Relaxed point defects in W26C27 (P-6m2)

Each is one defect in a periodic cell, named by the atoms that it adds and removes. Nearby atoms may have rearranged, and its site needn't be the most stable one. Unless it was free, the lattice is the bulk crystal's, which may come from another functional.

One interstitial C atom (C28W26), relaxed in r2SCAN with the lattice free:
54
Lattice="0.0077 -0.0044 -8.503 -4.3492 -7.5331 0 -4.4101 7.5683 0.0079" pbc="T T T"
W -5.811 -5.005 -8.483
W -2.901 -5.035 -8.469
W -4.338 -2.506 -8.496
W -1.43 -2.486 -8.469
W -2.91 0.019 -8.483
W -4.384 2.542 -8.493
C -5.805 -3.341 -7.087
C -2.878 -3.349 -7.082
C -4.349 -0.818 -7.087
C -5.836 1.7 -7.085
C -2.917 1.696 -7.08
C -4.38 4.221 -7.085
C -4.34 -5.785 -7.029
C -7.184 -0.863 -7.034
C -1.499 -0.865 -7.029
W -8.719 0.023 -5.77
W -5.788 -5.013 -5.668
W -7.252 -2.495 -5.668
W -4.339 -2.506 -5.662
W -5.805 0.012 -5.668
W -2.892 0.003 -5.668
W -4.373 2.536 -5.658
W -7.293 2.551 -5.652
W -5.846 5.057 -5.652
C -4.328 -5.872 -4.263
C -7.26 -0.819 -4.267
C -1.418 -0.832 -4.263
C -2.874 -3.351 -4.229
C -5.796 -3.341 -4.242
C -4.344 -0.826 -4.242
C -5.834 1.704 -4.234
C -2.915 1.694 -4.238
C -4.383 4.217 -4.234
W -8.665 -0.008 -2.891
W -5.813 -5.003 -2.846
W -7.248 -2.501 -2.836
W -4.33 -2.511 -2.823
W -5.798 0.011 -2.836
W -2.914 0.02 -2.846
W -7.299 2.524 -2.824
W -4.386 2.544 -2.83
W -5.826 5.076 -2.824
C -7.185 -0.863 -1.496
C -4.397 -5.912 -1.397
C -2.869 -3.354 -1.389
C -5.804 -3.347 -1.403
C -4.343 -0.816 -1.403
C -1.418 -0.752 -1.398
C -5.853 1.698 -1.389
C -2.977 1.73 -1.423
C -4.388 4.237 -1.389
C -0.897 0.529 -0.992
W -7.258 -2.457 0.001
W -5.841 -0.002 0.001
